Relaxed crystal structures

ZrIrSn (P-62m), relaxed in r2SCAN:
{"group": "P-62m", "cell": {"a": 7.314, "c": 3.745}, "sites": [["Zr", "3f", 0.3956, 0, 0], ["Sn", "3g", 0.7336, 0, 0.5], ["Ir", "1a", 0, 0, 0], ["Ir", "2d", "1/3", "2/3", 0.5]]}

Zr3CoIr2Sn3 (P-62m), relaxed in r2SCAN:
{"group": "P-62m", "cell": {"a": 7.265, "c": 3.654}, "sites": [["Zr", "3f", 0.3951, 0, 0], ["Sn", "3g", 0.7442, 0, 0.5], ["Co", "1a", 0, 0, 0], ["Ir", "2d", "1/3", "2/3", 0.5]]}

ZrPdAl (P-62m), relaxed in r2SCAN:
{"group": "P-62m", "cell": {"a": 7.175, "c": 3.572}, "sites": [["Zr", "3f", 0.4045, 0, 0], ["Al", "3g", 0.7442, 0, 0.5], ["Pd", "1a", 0, 0, 0], ["Pd", "2d", "1/3", "2/3", 0.5]]}

Zr3IrPt2Ga3 (P-62m), relaxed in r2SCAN:
{"group": "P-62m", "cell": {"a": 7.173, "c": 3.529}, "sites": [["Zr", "3f", 0.3909, 0, 0], ["Ga", "3g", 0.7352, 0, 0.5], ["Ir", "1a", 0, 0, 0], ["Pt", "2d", "1/3", "2/3", 0.5]]}

Zr3Ir2PtGa3 (P-62m), relaxed in r2SCAN:
{"group": "P-62m", "cell": {"a": 7.238, "c": 3.423}, "sites": [["Zr", "3f", 0.3971, 0, 0], ["Ga", "3g", 0.7296, 0, 0.5], ["Pt", "1a", 0, 0, 0], ["Ir", "2d", "1/3", "2/3", 0.5]]}

Zr3Ir2PtAl3 (P-62m), relaxed in PBEsol:
{"group": "P-62m", "cell": {"a": 7.095, "c": 3.541}, "sites": [["Zr", "3f", 0.4058, 0, 0], ["Al", "3g", 0.7401, 0, 0.5], ["Pt", "1a", 0, 0, 0], ["Ir", "2d", "1/3", "2/3", 0.5]]}

Zr3Re3SiP2 (P-62m), relaxed in PBEsol:
{"group": "P-62m", "cell": {"a": 6.798, "c": 3.45}, "sites": [["Zr", "3f", 0.4076, 0, 0], ["Re", "3g", 0.7468, 0, 0.5], ["Si", "1a", 0, 0, 0], ["P", "2d", "1/3", "2/3", 0.5]]}

Zr3IrGa5 (P-62m), relaxed in r2SCAN:
{"group": "P-62m", "cell": {"a": 6.672, "c": 4.045}, "sites": [["Zr", "3f", 0.4099, 0, 0], ["Ga", "3g", 0.7536, 0, 0.5], ["Ir", "1a", 0, 0, 0], ["Ga", "2d", "1/3", "2/3", 0.5]]}

Zr3OsGa5 (P-62m), relaxed in PBEsol:
{"group": "P-62m", "cell": {"a": 6.639, "c": 4.039}, "sites": [["Zr", "3f", 0.4078, 0, 0], ["Ga", "3g", 0.7551, 0, 0.5], ["Os", "1a", 0, 0, 0], ["Ga", "2d", "1/3", "2/3", 0.5]]}

ZrIrGe (P-62m), relaxed in r2SCAN:
{"group": "P-62m", "cell": {"a": 7.005, "c": 3.651}, "sites": [["Zr", "3f", 0.3944, 0, 0], ["Ge", "3g", 0.7364, 0, 0.5], ["Ir", "1a", 0, 0, 0], ["Ir", "2d", "1/3", "2/3", 0.5]]}

Zr3Re3Si2B (P-62m), relaxed in PBEsol:
{"group": "P-62m", "cell": {"a": 6.828, "c": 3.33}, "sites": [["Zr", "3f", 0.3898, 0, 0], ["Re", "3g", 0.7603, 0, 0.5], ["B", "1a", 0, 0, 0], ["Si", "2d", "1/3", "2/3", 0.5]]}

Zr3Re3Si2P (P-62m), relaxed in r2SCAN:
{"group": "P-62m", "cell": {"a": 6.958, "c": 3.39}, "sites": [["Zr", "3f", 0.402, 0, 0], ["Re", "3g", 0.7522, 0, 0.5], ["P", "1a", 0, 0, 0], ["Si", "2d", "1/3", "2/3", 0.5]]}
